Relaxed structures from a DFT study of gaseous acac; name: the neutral radical of the acetylacetonato ligand

They can include metastable forms and fragments. An ion may have rearranged or come apart. Learned potentials proposed many of the starting structures.

The neutral form of the molecule with SMILES CC(=O)C=C(C)[O] (5 C, 7 H and 2 O atoms, doublet), relaxed in ωB97X-D3(BJ):
14
pbc="F F F"
C 1.641 -1.792 -0.019
C 0.637 -0.71 -0.359
O 0.352 -0.438 -1.52
C 0.024 -0.004 0.772
C -0.97 1.079 0.716
C -1.486 1.608 -0.599
O -1.359 1.531 1.789
H 1.17 -2.564 0.61
H 2.478 -1.365 0.557
H 2.022 -2.247 -0.942
H 0.316 -0.29 1.788
H -2.208 2.409 -0.396
H -0.657 1.982 -1.216
H -1.958 0.801 -1.179

The cation of the molecule with SMILES CC(=O)C=C(C)[O] (5 C, 7 H and 2 O atoms, charge +1, singlet), relaxed in ωB97X-D3(BJ):
14
pbc="F F F"
C 2.501 -0.568 -0.002
C 1.345 0.301 0.081
O 1.017 1.407 -0.398
C -0.018 0.622 0.431
C -1.106 -0.006 -0.467
C -2.505 -0.002 0.053
O -0.715 -0.449 -1.516
H 2.671 -1.074 0.96
H 3.384 -0.024 -0.364
H 2.214 -1.347 -0.738
H -0.232 1.11 1.389
H -2.544 -0.465 1.053
H -3.16 -0.546 -0.64
H -2.853 1.039 0.159

The anion of the molecule with SMILES CC(=O)C=C(C)[O] (5 C, 7 H and 2 O atoms, charge -1, singlet), relaxed in ωB97X-D3(BJ):
14
pbc="F F F"
C 2.156 -0.473 -0.232
C 1.4 0.782 0.193
O 2.068 1.797 0.488
C -0.031 0.751 0.237
C -0.87 -0.347 -0.075
C -2.384 -0.107 0.058
O -0.53 -1.496 -0.448
H 1.911 -1.317 0.43
H 3.236 -0.259 -0.209
H 1.843 -0.794 -1.238
H -0.502 1.689 0.549
H -2.797 -0.833 0.777
H -2.861 -0.304 -0.916
H -2.639 0.913 0.386

The neutral form of the molecule with SMILES CC(=O)C=C=O (4 C, 4 H and 2 O atoms, singlet), relaxed in ωB97X-D3(BJ):
10
pbc="F F F"
C -1.534 0.077 0.034
C -0.15 -0.523 -0.062
O 0.035 -1.713 -0.213
C 0.962 0.438 0.039
C 2.2 -0.032 -0.039
O 3.268 -0.445 -0.108
H -2.278 -0.713 -0.054
H -1.651 0.594 0.99
H -1.677 0.814 -0.761
H 0.826 1.502 0.174

The cation of the molecule with SMILES CC(=O)C=C=O (4 C, 4 H and 2 O atoms, charge +1, doublet), relaxed in ωB97X-D3(BJ):
10
pbc="F F F"
C -1.558 0.073 0.033
C -0.124 -0.435 -0.053
O -0.054 -1.672 -0.213
C 0.972 0.425 0.041
C 2.244 -0.054 -0.041
O 3.302 -0.437 -0.107
H -2.269 -0.745 -0.06
H -1.663 0.565 1.002
H -1.69 0.79 -0.781
H 0.839 1.49 0.18

The anion of the molecule with SMILES CC(=O)C=C=O (4 C, 4 H and 2 O atoms, charge -1, doublet), relaxed in ωB97X-D3(BJ):
10
pbc="F F F"
C -1.12 0.789 0.114
C -0.544 -0.605 -0.133
O -1.358 -1.525 -0.333
C 0.865 -0.778 -0.121
C 1.778 0.254 0.104
O 2.992 0.308 0.153
H -1.729 1.069 -0.75
H -0.344 1.537 0.281
H -1.783 0.739 0.983
H 1.244 -1.787 -0.3
